Relaxed point defects in YMgKGe2Se6 (P312)

Each is one defect in a periodic cell, named by the atoms that it adds and removes. Nearby atoms may have rearranged, and its site needn't be the most stable one. Unless it was free, the lattice is the bulk crystal's, which may come from another functional.

One Y vacancy (Ge10K5Mg5Se30Y4, charge -3), relaxed in r2SCAN+rVV10:
54
Lattice="-3.3667 -5.8313 8.5079 -10.1001 5.8313 0 -10.1001 -5.8313 -8.5079" pbc="T T T"
Se -11.293 -3.888 -6.144
Se -17.938 0.036 -6.066
Se -14.548 -1.989 -6.037
Ge -10.142 -5.755 -5.466
Ge -13.378 0.018 -5.452
Y -13.444 -7.734 -4.263
Mg -20.192 -3.87 -4.261
Mg -13.239 -3.75 -4.268
Mg -6.916 -3.784 -4.259
Y -16.803 -1.901 -4.282
Ge -16.827 -5.802 -3.091
Ge -10.036 -5.754 -3.086
Ge -13.438 -0.09 -3.074
Se -19.099 -2.027 -2.568
Se -15.768 0.094 -2.561
Se -12.291 -9.701 -2.479
Se -15.732 -7.826 -2.512
Se -19.124 -5.785 -2.506
Se -12.357 -5.788 -2.51
Se -15.613 -3.873 -2.518
Se -12.286 1.927 -2.486
Se -8.922 -3.865 -2.416
Se -12.362 -2.008 -2.406
Se -5.638 -1.977 -2.449
Se -9.02 0.058 -2.373
K -16.845 -9.693 -0.011
K -6.755 -3.961 -0.016
K -13.435 -3.893 -0.007
K -20.154 -3.83 0.007
K -10.126 1.943 0.002
Se -11.221 -7.84 2.411
Se -14.547 -5.779 2.381
Se -18.071 -3.889 2.546
Se -11.267 -3.905 2.505
Se -4.556 -3.871 2.499
Se -14.554 -2.034 2.515
Se -7.845 -2.005 2.474
Se -11.192 0.041 2.507
Se -4.443 0.067 2.471
Se -7.915 1.953 2.461
Se -11.185 3.802 2.525
Se -7.798 -5.773 2.562
Ge -6.728 -0.003 3.049
Ge -10.138 -5.933 3.081
Ge -13.491 -0.018 3.088
Mg -13.479 -4.158 4.255
Mg -6.749 -3.905 4.255
Y -16.86 -1.996 4.275
Y -10.128 -1.987 4.258
Ge -10.192 -5.832 5.46
Ge -13.466 -0.007 5.457
Se -5.655 -5.788 6.038
Se -8.889 -3.876 5.979
Se -12.378 -2.017 6.035

One Mg vacancy (Ge10K5Mg4Se30Y5, charge -2), relaxed in r2SCAN+rVV10:
54
Lattice="-3.3667 -5.8313 8.5079 -10.1001 5.8313 0 -10.1001 -5.8313 -8.5079" pbc="T T T"
Se -18.027 -0.17 -6.274
Se -11.266 -3.89 -6.04
Se -14.555 -1.996 -6.021
Ge -10.093 -5.865 -5.458
Ge -13.419 0.021 -5.447
Mg -20.197 -3.841 -4.263
Y -9.908 -2.055 -4.253
Y -16.826 -1.776 -4.26
Mg -13.447 -3.858 -4.25
Ge -16.838 -5.81 -3.079
Ge -10.124 -5.81 -3.067
Ge -13.461 -0.05 -3.066
Se -12.295 -9.705 -2.467
Se -15.779 -7.842 -2.474
Se -12.447 -5.825 -2.533
Se -19.132 -5.734 -2.493
Se -15.681 -3.846 -2.508
Se -19.116 -2 -2.504
Se -12.251 -2.015 -2.547
Se -8.994 0.042 -2.473
Se -12.283 1.943 -2.494
Se -15.636 -0.166 -2.261
Se -9.105 -3.904 -2.25
Se -5.499 -1.794 -2.239
K -6.721 -3.91 -0.079
K -13.458 -3.888 -0.005
K -3.4 1.898 -0.007
K -10.076 2.001 0.002
K -20.17 -3.88 0.068
Se -11.262 -7.669 2.265
Se -17.774 -3.87 2.255
Se -14.478 -5.878 2.541
Se -7.821 -5.769 2.499
Se -4.601 -3.891 2.485
Se -11.275 -3.807 2.525
Se -14.608 -1.99 2.505
Se -7.841 -1.995 2.462
Se -4.453 0.045 2.488
Se -11.193 0.092 2.471
Se -7.886 1.985 2.495
Se -11.287 3.805 2.52
Ge -10.124 -5.822 3.065
Ge -13.484 -0.007 3.07
Ge -6.745 0.007 3.063
Mg -13.482 -3.921 4.243
Y -10.109 -1.887 4.243
Mg -6.772 -3.91 4.259
Y -16.975 -2.034 4.256
Y -3.423 -1.966 4.26
Ge -13.481 0.008 5.437
Ge -10.064 -5.815 5.455
Se -5.664 -5.823 6.007
Se -8.938 -3.784 5.989
Se -12.367 -1.995 6.013

One Mg vacancy (Ge10K5Mg4Se30Y5, charge -1, atomic moments summing to 0.6 μB), relaxed in r2SCAN+rVV10:
54
Lattice="-3.3667 -5.8313 8.5079 -10.1001 5.8313 0 -10.1001 -5.8313 -8.5079" pbc="T T T"
Se -17.998 -0.115 -6.2
Se -11.269 -3.883 -6.034
Se -14.561 -1.994 -6.02
Ge -13.43 0.005 -5.482
Ge -10.089 -5.848 -5.432
Mg -13.446 -3.909 -4.278
Y -16.849 -1.83 -4.262
Mg -20.199 -3.848 -4.249
Y -9.9 -2.065 -4.248
Ge -16.83 -5.822 -3.076
Ge -10.15 -5.813 -3.04
Ge -13.451 -0.03 -3.03
Se -12.25 -2.012 -2.577
Se -12.287 -9.704 -2.473
Se -15.773 -7.852 -2.478
Se -12.473 -5.84 -2.54
Se -19.116 -5.725 -2.475
Se -15.653 -3.857 -2.515
Se -19.106 -1.981 -2.474
Se -8.999 0.037 -2.476
Se -12.284 1.948 -2.492
Se -5.525 -1.854 -2.313
Se -15.634 -0.161 -2.28
Se -9.23 -3.871 -2.159
K -6.736 -3.888 -0.075
K -13.416 -3.914 -0.003
K -3.399 1.889 -0.015
K -10.066 2.007 0.011
K -20.199 -3.875 0.066
Se -11.364 -7.571 2.171
Se -17.771 -3.871 2.269
Se -7.832 -5.79 2.467
Se -4.599 -3.909 2.468
Se -11.274 -3.78 2.536
Se -14.583 -2.011 2.509
Se -7.838 -2 2.465
Se -4.454 0.035 2.473
Se -11.182 0.09 2.471
Se -7.892 1.975 2.497
Se -11.252 3.817 2.53
Se -14.478 -5.884 2.577
Ge -10.132 -5.803 3.04
Ge -13.469 -0.01 3.064
Ge -6.741 0 3.065
Mg -6.767 -3.906 4.241
Y -3.423 -1.986 4.243
Mg -13.434 -3.895 4.272
Y -16.935 -1.988 4.255
Y -10.09 -1.876 4.261
Ge -10.074 -5.836 5.433
Ge -13.469 0.009 5.432
Se -5.654 -5.812 6.001
Se -8.929 -3.826 5.976
Se -12.356 -1.989 6.028

One Ge vacancy (Ge9K5Mg5Se30Y5, charge +2), loosely relaxed in r2SCAN+rVV10:
54
Lattice="-3.3667 -5.8313 8.5079 -10.1001 5.8313 0 -10.1001 -5.8313 -8.5079" pbc="T T T"
Se -11.221 -3.834 -6.089
Se -14.57 -2.044 -6.095
Se -17.912 0.151 -6.041
Se -10.158 -5.913 -5.728
Ge -13.485 -0.029 -5.463
Mg -13.536 -3.869 -4.276
Y -16.783 -1.974 -4.298
Mg -6.7 -3.841 -4.228
Y -10.097 -1.854 -4.227
Ge -10.137 -5.855 -3.245
Ge -13.49 -0.035 -3.092
Ge -16.889 -5.848 -3.032
Se -12.389 -5.784 -2.679
Se -19.178 -2.03 -2.739
Se -8.957 -3.962 -2.616
Se -12.266 -9.714 -2.541
Se -15.701 -3.89 -2.467
Se -12.4 -2.055 -2.533
Se -5.627 -2.041 -2.463
Se -15.78 0.012 -2.511
Se -12.292 1.906 -2.499
Se -15.845 -7.878 -2.362
Se -9.011 0.042 -2.444
Se -19.143 -5.904 -2.349
K -20.157 -3.701 -0.057
K -13.435 -3.928 -0.025
K -6.76 -3.948 -0.012
K -3.454 1.78 0.008
K -10.135 1.896 0.005
Se -14.578 -5.83 2.429
Se -11.216 -7.846 2.499
Se -7.818 -5.835 2.47
Se -18.069 -3.924 2.461
Se -11.304 -3.909 2.491
Se -4.511 -3.874 2.473
Se -7.858 -2.058 2.49
Se -14.561 -2.038 2.472
Se -11.166 0.068 2.522
Se -7.985 1.911 2.534
Se -4.466 -0.001 2.553
Ge -10.101 -5.855 3.08
Ge -6.786 -0.065 3.098
Ge -13.471 -0.033 3.073
Mg -6.802 -3.982 4.232
Y -16.834 -1.991 4.24
Mg -13.471 -3.892 4.258
Y -10.128 -2.029 4.273
Y -3.644 -2.025 4.426
Mg -10.034 1.622 4.411
Ge -10.095 -5.873 5.447
Ge -13.477 -0.038 5.436
Se -5.66 -5.807 6.01
Se -8.92 -3.921 6.036
Se -12.373 -2.021 6.062

One Ge vacancy (Ge9K5Mg5Se30Y5, charge -2), loosely relaxed in r2SCAN+rVV10:
54
Lattice="-3.3667 -5.8313 8.5079 -10.1001 5.8313 0 -10.1001 -5.8313 -8.5079" pbc="T T T"
Se -14.561 -2.012 -6.007
Se -21.196 -1.863 -5.759
Se -11.195 -4.021 -5.711
Se -18.076 0.082 -5.736
Ge -13.469 -0.027 -5.376
Y -13.406 -7.741 -4.285
Ge -10.086 -5.843 -4.228
Mg -13.418 -3.911 -4.236
Mg -6.791 -3.919 -4.216
Mg -20.19 -3.81 -4.245
Y -10.094 -2.005 -4.184
Y -16.895 -1.912 -4.226
Ge -16.809 -5.809 -3.094
Ge -13.471 -0.012 -3
Se -12.219 -5.781 -2.756
Se -8.984 -4.038 -2.707
Se -19.203 -1.878 -2.712
Se -15.727 -7.823 -2.497
Se -19.105 -5.756 -2.494
Se -15.627 -3.877 -2.462
Se -5.633 -1.99 -2.464
Se -12.283 1.977 -2.476
Se -12.323 -9.711 -2.43
Se -12.349 -1.976 -2.374
Se -15.74 0.045 -2.401
Se -9.019 0.096 -2.409
K -13.326 -4.146 -0.085
K -6.986 -3.886 -0.08
K -20.239 -3.925 0.037
K -16.517 -9.695 0.127
K -10.229 2.173 0.122
Se -4.456 0.025 2.406
Se -7.903 1.949 2.438
Se -11.213 -7.795 2.468
Se -14.55 -5.782 2.534
Se -7.821 -5.762 2.523
Se -18.03 -3.899 2.525
Se -11.285 -3.854 2.522
Se -4.587 -3.891 2.451
Se -14.561 -2.027 2.485
Se -7.846 -2.006 2.516
Se -11.189 0.052 2.508
Ge -6.717 0.016 3.038
Ge -10.116 -5.828 3.107
Ge -13.489 0.005 3.067
Mg -13.476 -3.903 4.277
Mg -6.721 -3.865 4.274
Y -16.849 -1.957 4.251
Y -10.095 -1.921 4.293
Ge -13.48 0.018 5.442
Ge -10.111 -5.808 5.481
Se -5.674 -5.791 6.025
Se -12.382 -1.999 6.026
Se -8.89 -3.863 6.067

One Ge vacancy (Ge9K5Mg5Se30Y5, charge -4), relaxed in r2SCAN+rVV10:
54
Lattice="-3.3667 -5.8313 8.5079 -10.1001 5.8313 0 -10.1001 -5.8313 -8.5079" pbc="T T T"
Se -14.547 -2.021 -5.96
Se -17.856 0.071 -5.864
Se -11.271 -3.847 -5.823
Ge -13.458 -0.038 -5.357
Y -13.362 -7.713 -4.273
Ge -10.078 -5.849 -4.239
Mg -6.83 -3.958 -4.231
Mg -13.364 -3.943 -4.242
Mg -20.179 -3.766 -4.229
Y -10.102 -2.065 -4.202
Y -16.941 -1.875 -4.225
Ge -16.792 -5.815 -3.107
Ge -13.47 -0.021 -2.977
Se -12.399 -5.8 -2.66
Se -8.876 -3.856 -2.617
Se -19.092 -2.057 -2.596
Se -15.77 -7.869 -2.533
Se -19.095 -5.821 -2.514
Se -15.622 -3.881 -2.495
Se -12.298 1.991 -2.452
Se -12.308 -9.715 -2.392
Se -5.608 -1.945 -2.443
Se -15.732 0.052 -2.365
Se -9.041 0.142 -2.431
Se -12.332 -1.964 -2.325
K -13.38 -4.154 -0.092
K -6.953 -3.856 -0.071
K -20.123 -3.933 0.023
K -16.57 -9.643 0.127
K -10.214 2.121 0.111
Se -11.204 -7.805 2.433
Se -4.463 0.002 2.358
Se -7.904 1.943 2.418
Se -7.835 -5.759 2.532
Se -11.29 -3.857 2.502
Se -4.646 -3.904 2.473
Se -14.576 -2.01 2.51
Se -7.87 -2 2.497
Se -11.217 -0.001 2.483
Se -14.535 -5.727 2.575
Se -17.963 -3.872 2.551
Se -11.194 3.783 2.659
Ge -6.71 0.019 3.023
Ge -10.138 -5.843 3.095
Ge -13.505 0.023 3.077
Mg -13.49 -3.887 4.285
Mg -6.744 -3.863 4.268
Y -16.858 -1.945 4.279
Y -10.11 -1.918 4.27
Ge -10.139 -5.806 5.472
Ge -13.475 0.043 5.454
Se -5.671 -5.784 6.047
Se -8.915 -3.862 6.043
Se -12.391 -1.992 6.018

One Ge vacancy (Ge9K5Mg5Se30Y5, charge +1, atomic moments summing to 0.6 μB), loosely relaxed in r2SCAN+rVV10:
54
Lattice="-3.3667 -5.8313 8.5079 -10.1001 5.8313 0 -10.1001 -5.8313 -8.5079" pbc="T T T"
Se -11.543 -3.805 -5.958
Se -14.537 -2.031 -6.028
Se -17.719 -0.025 -6.024
Se -10.207 -5.879 -5.833
Ge -13.466 -0.009 -5.424
Mg -6.7 -3.935 -4.307
Y -16.784 -1.965 -4.272
Y -10.139 -1.928 -4.296
Mg -13.544 -3.868 -4.165
Ge -10.133 -5.87 -3.407
Ge -13.472 -0.017 -3.05
Ge -16.876 -5.863 -3.028
Se -8.942 -3.989 -2.698
Se -19.183 -2.018 -2.717
Se -12.347 -5.8 -2.63
Se -12.257 -9.699 -2.539
Se -5.649 -2.064 -2.499
Se -15.753 0.012 -2.466
Se -9.038 0.006 -2.478
Se -12.285 1.947 -2.477
Se -15.807 -7.895 -2.409
Se -19.136 -5.926 -2.356
Se -15.702 -3.916 -2.415
Se -12.362 -2.007 -2.45
K -13.423 -3.929 -0.014
K -6.805 -3.935 -0.033
K -20.163 -3.817 -0.015
K -3.5 1.839 0.007
K -10.103 1.902 0
Se -11.232 -7.874 2.45
Se -14.557 -5.756 2.473
Se -7.83 -5.831 2.467
Se -17.99 -3.884 2.463
Se -11.307 -3.912 2.491
Se -4.501 -3.845 2.46
Se -7.87 -2.064 2.499
Se -14.557 -2.003 2.47
Se -11.156 0.09 2.533
Se -7.971 1.908 2.535
Se -4.492 0.024 2.557
Ge -10.123 -5.883 3.055
Ge -6.795 -0.067 3.103
Ge -13.467 -0.004 3.064
Mg -6.788 -3.959 4.224
Mg -13.487 -3.906 4.264
Y -16.833 -1.972 4.25
Y -10.14 -2.026 4.266
Y -3.573 -1.971 4.391
Mg -10.001 1.661 4.426
Ge -10.126 -5.9 5.423
Ge -13.477 -0.006 5.427
Se -5.662 -5.777 6.01
Se -8.946 -3.942 6.011
Se -12.38 -2 6.049

One Ge vacancy (Ge9K5Mg5Se30Y5, charge -1, atomic moments summing to 0.6 μB), relaxed in r2SCAN+rVV10:
54
Lattice="-3.3667 -5.8313 8.5079 -10.1001 5.8313 0 -10.1001 -5.8313 -8.5079" pbc="T T T"
Se -14.601 -1.972 -6.032
Se -18.055 0.088 -5.759
Se -21.125 -1.861 -5.748
Se -11.315 -4.098 -5.528
Ge -13.462 -0.01 -5.373
Mg -20.19 -3.869 -4.253
Ge -9.898 -5.955 -4.223
Mg -6.742 -3.899 -4.208
Mg -13.634 -3.781 -4.245
Y -16.885 -1.912 -4.226
Y -10.085 -1.985 -4.091
Ge -16.82 -5.828 -3.088
Se -12.187 -5.641 -2.962
Ge -13.477 0.013 -2.997
Se -8.954 -4.092 -2.717
Se -19.194 -1.907 -2.691
Se -12.31 -9.685 -2.473
Se -15.664 -7.803 -2.497
Se -19.107 -5.785 -2.472
Se -12.267 1.982 -2.482
Se -15.673 -3.868 -2.438
Se -12.404 -1.976 -2.379
Se -5.613 -1.993 -2.449
Se -15.746 0.058 -2.411
Se -9.003 0.095 -2.379
K -13.347 -4.135 -0.069
K -6.981 -3.885 -0.072
K -20.196 -3.865 0.016
K -16.578 -9.684 0.103
K -10.216 2.163 0.113
Se -4.582 -3.912 2.416
Se -4.489 0.069 2.416
Se -11.234 -7.821 2.514
Se -14.543 -5.847 2.537
Se -7.834 -5.771 2.517
Se -18.012 -3.883 2.519
Se -11.295 -3.875 2.53
Se -14.561 -2.039 2.474
Se -7.848 -2.023 2.525
Se -11.177 0.034 2.494
Se -7.92 1.949 2.46
Ge -6.746 0.007 3.044
Ge -10.121 -5.838 3.124
Ge -13.474 -0.016 3.051
Y -3.322 -1.938 4.125
Mg -13.47 -3.905 4.271
Mg -6.72 -3.869 4.277
Y -16.835 -1.941 4.252
Y -10.103 -1.939 4.298
Ge -13.476 0.026 5.427
Ge -10.089 -5.814 5.498
Se -5.662 -5.768 6.021
Se -12.383 -1.985 6.033
Se -8.882 -3.859 6.076

One Ge vacancy (Ge9K5Mg5Se30Y5, charge -3, atomic moments summing to 0.7 μB), relaxed in r2SCAN+rVV10:
54
Lattice="-3.3667 -5.8313 8.5079 -10.1001 5.8313 0 -10.1001 -5.8313 -8.5079" pbc="T T T"
Se -14.552 -2.016 -5.98
Se -11.237 -3.946 -5.767
Se -17.973 0.079 -5.803
Ge -13.463 -0.032 -5.359
Y -13.375 -7.722 -4.283
Ge -10.079 -5.842 -4.238
Mg -13.395 -3.925 -4.239
Mg -6.81 -3.943 -4.222
Mg -20.183 -3.791 -4.242
Y -10.099 -2.05 -4.187
Y -16.922 -1.89 -4.227
Ge -16.799 -5.818 -3.103
Ge -13.468 -0.019 -2.982
Se -12.3 -5.784 -2.713
Se -8.926 -3.955 -2.657
Se -19.156 -1.962 -2.663
Se -15.749 -7.851 -2.521
Se -19.099 -5.791 -2.51
Se -15.626 -3.883 -2.482
Se -5.625 -1.965 -2.45
Se -12.293 1.985 -2.456
Se -12.31 -9.712 -2.414
Se -15.735 0.045 -2.382
Se -9.033 0.117 -2.423
Se -12.341 -1.974 -2.345
K -13.357 -4.161 -0.09
K -6.968 -3.872 -0.075
K -20.158 -3.908 0.019
K -16.548 -9.662 0.126
K -10.216 2.143 0.115
Se -4.458 0.016 2.381
Se -7.901 1.947 2.428
Se -11.208 -7.804 2.456
Se -7.831 -5.762 2.531
Se -17.999 -3.885 2.549
Se -11.289 -3.856 2.509
Se -4.618 -3.897 2.464
Se -14.572 -2.02 2.504
Se -7.861 -2.001 2.502
Se -11.207 0.027 2.492
Se -14.543 -5.754 2.565
Se -11.132 3.88 2.699
Ge -6.712 0.017 3.027
Ge -10.13 -5.836 3.103
Ge -13.5 0.014 3.072
Mg -13.485 -3.897 4.285
Mg -6.731 -3.863 4.267
Y -16.855 -1.948 4.274
Y -10.106 -1.918 4.275
Ge -13.48 0.035 5.448
Ge -10.128 -5.803 5.478
Se -5.673 -5.784 6.043
Se -8.903 -3.858 6.049
Se -12.389 -1.992 6.019

One Se vacancy (Ge10K5Mg5Se29Y5, charge +2), loosely relaxed in r2SCAN+rVV10:
54
Lattice="-3.3667 -5.8313 8.5079 -10.1001 5.8313 0 -10.1001 -5.8313 -8.5079" pbc="T T T"
Se -11.31 -3.783 -6.185
Se -14.77 -1.899 -6.07
Ge -13.533 0.039 -5.467
Ge -10.766 -5.824 -5.245
Mg -13.509 -3.778 -4.458
Y -10.132 -1.868 -4.301
Mg -6.514 -3.591 -4.018
Y -16.696 -2.172 -3.991
Ge -16.833 -5.907 -3.055
Ge -9.721 -5.807 -3.125
Ge -13.484 0.022 -3.104
Se -12.166 -5.744 -2.907
Se -12.433 -2.037 -2.593
Se -12.261 -9.696 -2.497
Se -15.741 -7.9 -2.463
Se -19.111 -5.769 -2.464
Se -8.837 -3.773 -2.499
Se -9.011 0.006 -2.489
Se -15.803 0.091 -2.538
Se -12.287 1.94 -2.474
Se -15.49 -4.036 -2.41
Se -19.072 -2.057 -2.449
Se -5.475 -1.863 -2.341
K -13.268 -3.949 -0.021
K -6.695 -3.854 0.017
K -10.009 1.898 -0.033
K -3.536 1.924 -0.029
K -20.251 -3.959 0.052
Se -14.617 -5.79 2.418
Se -11.289 3.757 2.429
Se -7.795 -5.783 2.476
Se -11.275 -3.931 2.514
Se -4.608 -3.927 2.47
Se -18.098 -3.824 2.524
Se -14.519 -2.043 2.451
Se -7.848 -1.964 2.454
Se -11.185 0.076 2.453
Se -4.464 0.051 2.486
Se -11.17 -7.903 2.562
Se -7.924 2.027 2.569
Ge -10.057 -5.864 3.098
Ge -13.467 -0.018 3.062
Ge -6.748 0.014 3.082
Y -3.451 -2.042 4.216
Y -16.738 -1.903 4.245
Y -10.118 -1.924 4.221
Mg -13.449 -3.882 4.26
Mg -6.766 -3.904 4.258
Mg -10.127 1.884 4.255
Ge -13.457 0.001 5.434
Ge -10.074 -5.804 5.464
Se -8.947 -3.815 6.001
Se -12.351 -1.999 6.024
Se -5.626 -5.777 6.053

One Se vacancy (Ge10K5Mg5Se29Y5, charge -2), relaxed in r2SCAN+rVV10:
54
Lattice="-3.3667 -5.8313 8.5079 -10.1001 5.8313 0 -10.1001 -5.8313 -8.5079" pbc="T T T"
Se -11.217 -3.907 -6.071
Ge -9.664 -5.826 -5.932
Se -14.608 -1.947 -5.807
Ge -13.564 0.009 -4.738
Mg -13.354 -3.903 -4.324
Y -10.221 -1.941 -4.254
Mg -6.694 -3.638 -4.027
Y -16.789 -2.173 -4.049
Ge -9.959 -5.851 -3.487
Ge -16.819 -5.854 -3.117
Se -12.245 -5.853 -2.732
Se -16.175 0.039 -2.701
Se -12.295 -9.69 -2.562
Se -15.699 -7.854 -2.597
Se -8.978 -3.863 -2.56
Se -19.215 -2.092 -2.574
Se -12.14 2.18 -2.583
Se -19.103 -5.788 -2.522
Se -12.333 -2.219 -2.514
Se -9.01 0.053 -2.455
Se -15.553 -4.007 -2.371
Se -5.535 -1.894 -2.341
Ge -13.573 0.006 -2.172
K -6.812 -3.997 -0.093
K -10.194 2.006 -0.056
K -13.284 -4.186 -0.014
K -16.802 -9.482 0.052
K -20.17 -3.949 0.063
Se -4.577 -3.885 2.376
Se -14.557 -2.016 2.359
Se -7.839 -1.969 2.436
Se -11.199 0.044 2.435
Se -4.465 0.078 2.374
Se -7.962 1.989 2.427
Se -11.17 3.863 2.423
Se -11.217 -7.853 2.522
Se -7.819 -5.76 2.482
Se -11.274 -3.902 2.513
Se -14.72 -5.725 2.681
Se -18.138 -3.932 2.738
Ge -13.502 -0.015 2.988
Ge -6.733 0.047 3.007
Ge -10.086 -5.862 3.114
Y -3.317 -1.928 4.094
Mg -13.5 -3.894 4.24
Mg -6.725 -3.875 4.193
Y -16.78 -1.966 4.244
Y -10.112 -1.917 4.214
Mg -10.15 1.99 4.166
Ge -13.499 0.033 5.368
Ge -10.097 -5.805 5.49
Se -5.67 -5.675 5.985
Se -8.916 -3.817 5.999
Se -12.323 -1.922 5.996

One Se vacancy (Ge10K5Mg5Se29Y5, charge -4), loosely relaxed in r2SCAN+rVV10:
54
Lattice="-3.3667 -5.8313 8.5079 -10.1001 5.8313 0 -10.1001 -5.8313 -8.5079" pbc="T T T"
Se -11.153 -3.887 -6.01
Se -18.126 -3.377 -5.969
Ge -9.661 -5.885 -5.889
Se -14.575 -1.909 -5.763
Ge -13.553 -0.003 -4.673
Mg -13.374 -3.943 -4.294
Mg -20.191 -3.764 -4.319
Y -10.223 -1.963 -4.207
Mg -6.693 -3.646 -3.959
Y -16.781 -2.123 -3.972
Ge -16.855 -5.841 -3.797
Ge -9.954 -5.888 -3.418
Se -19.064 -5.735 -2.768
Se -12.23 -5.877 -2.656
Se -15.588 -4.129 -2.573
Se -16.128 0.096 -2.57
Se -12.298 -9.678 -2.537
Se -8.975 -3.867 -2.524
Se -12.325 -2.25 -2.474
Se -12.118 2.194 -2.485
Se -19.188 -2.05 -2.394
Se -9.027 0.032 -2.394
Se -5.545 -1.894 -2.29
Ge -13.537 0.006 -2.11
K -13.446 -4.172 -0.042
K -20.152 -4.106 0.044
K -6.901 -3.972 -0.006
K -10.067 2.09 0.03
K -16.7 -9.442 0.058
Ge -6.772 0.125 2.145
Se -4.573 -3.911 2.358
Se -14.563 -2.024 2.419
Se -11.186 0.022 2.372
Se -4.235 0.128 2.413
Se -7.842 -5.887 2.512
Se -11.372 -3.991 2.534
Se -7.944 -2.257 2.518
Se -11.226 3.87 2.481
Se -11.214 -7.905 2.571
Se -14.716 -5.715 2.751
Se -18.137 -3.949 2.803
Ge -13.467 -0.006 2.975
Ge -10.107 -5.895 3.157
Y -3.389 -1.881 4.098
Mg -6.752 -3.899 4.193
Y -10.074 -1.942 4.155
Mg -13.49 -3.894 4.315
Y -16.775 -1.983 4.317
Ge -13.46 0.04 5.361
Ge -10.112 -5.798 5.543
Se -5.716 -1.96 5.726
Se -5.644 -5.673 5.984
Se -12.309 -1.928 5.993
Se -8.947 -3.831 6.083

One Se vacancy (Ge10K5Mg5Se29Y5, charge +1, atomic moments summing to 0.7 μB), relaxed in r2SCAN+rVV10:
54
Lattice="-3.3667 -5.8313 8.5079 -10.1001 5.8313 0 -10.1001 -5.8313 -8.5079" pbc="T T T"
Se -14.748 -1.913 -6.097
Se -11.249 -3.89 -6.024
Ge -13.531 0.027 -5.477
Ge -10.65 -5.832 -4.821
Mg -13.514 -3.815 -4.468
Y -10.125 -1.891 -4.283
Mg -6.538 -3.575 -4.046
Y -16.741 -2.161 -4.026
Ge -16.832 -5.916 -3.106
Ge -13.503 0.016 -3.115
Se -12.388 -5.749 -2.872
Se -12.445 -2.025 -2.581
Se -15.819 0.097 -2.562
Se -12.278 -9.701 -2.503
Se -15.741 -7.912 -2.525
Se -19.107 -5.839 -2.496
Ge -9.782 -5.821 -2.525
Se -15.524 -4.028 -2.454
Se -8.737 -3.625 -2.528
Se -9.023 0.09 -2.516
Se -12.313 1.952 -2.508
Se -18.993 -2.259 -2.443
Se -5.467 -1.831 -2.386
K -13.305 -3.979 -0.055
K -20.254 -4.023 0.029
K -6.688 -3.813 -0.022
K -10.094 1.968 -0.025
Se -14.613 -5.781 2.421
Se -7.804 -5.767 2.445
Se -4.603 -3.933 2.425
Se -14.521 -2.038 2.427
Se -7.857 -1.978 2.427
Se -4.467 0.034 2.404
Se -11.181 0.069 2.441
Se -11.177 -7.871 2.506
Se -11.282 -3.912 2.463
Se -18.108 -3.835 2.506
Se -7.917 2.002 2.507
Se -11.172 3.825 2.57
Ge -13.465 -0.012 3.039
Ge -6.738 0.004 3.028
Ge -10.073 -5.847 3.064
Mg -13.46 -3.883 4.225
Mg -6.764 -3.894 4.226
Y -3.417 -2.028 4.161
Y -16.753 -1.896 4.202
Y -10.12 -1.936 4.196
Mg -10.114 1.894 4.252
Ge -10.089 -5.776 5.434
Ge -13.463 0.01 5.411
Se -5.636 -5.781 6.016
Se -8.929 -3.812 5.991
Se -12.366 -1.997 5.991
K -6.768 -3.877 8.486

One Se vacancy (Ge10K5Mg5Se29Y5, charge -1, atomic moments summing to 0.6 μB), relaxed in r2SCAN+rVV10:
54
Lattice="-3.3667 -5.8313 8.5079 -10.1001 5.8313 0 -10.1001 -5.8313 -8.5079" pbc="T T T"
Se -11.244 -3.889 -6.043
Ge -9.689 -5.817 -5.942
Se -14.648 -1.955 -5.884
Ge -13.551 0.003 -5.049
Mg -13.373 -3.923 -4.323
Y -10.185 -1.955 -4.254
Mg -6.674 -3.647 -3.999
Y -16.785 -2.145 -4.013
Ge -9.98 -5.847 -3.501
Ge -16.826 -5.868 -3.103
Se -12.249 -5.829 -2.714
Se -15.695 -7.859 -2.572
Se -8.951 -3.881 -2.565
Se -19.186 -2.051 -2.564
Ge -13.529 -0.008 -2.612
Se -16.035 0.061 -2.556
Se -12.293 -9.691 -2.547
Se -19.108 -5.782 -2.51
Se -12.347 -2.169 -2.483
Se -9.024 0.048 -2.457
Se -12.214 2.101 -2.497
Se -15.557 -4.001 -2.382
Se -5.541 -1.888 -2.339
K -16.795 -9.545 0.032
K -13.29 -4.164 -0.01
K -20.216 -3.924 0.032
K -6.863 -3.902 -0.032
K -10.14 1.993 -0.013
Se -4.588 -3.895 2.401
Se -14.56 -2.033 2.419
Se -11.201 0.037 2.444
Se -4.464 0.075 2.392
Se -11.175 3.859 2.438
Se -11.202 -7.869 2.543
Se -7.821 -5.776 2.495
Se -11.284 -3.908 2.522
Se -7.851 -1.959 2.462
Se -7.935 2.012 2.475
Se -14.678 -5.73 2.614
Se -18.155 -3.918 2.679
Ge -13.498 -0.013 3.013
Ge -6.728 0.047 3.028
Ge -10.091 -5.86 3.12
Y -3.32 -1.933 4.11
Mg -6.731 -3.877 4.217
Y -10.12 -1.919 4.234
Mg -10.14 1.992 4.18
Mg -13.495 -3.892 4.274
Y -16.79 -1.947 4.26
Ge -13.491 0.028 5.388
Ge -10.103 -5.794 5.491
Se -5.664 -5.714 6.005
Se -8.92 -3.818 6.016
Se -12.358 -1.955 6.005
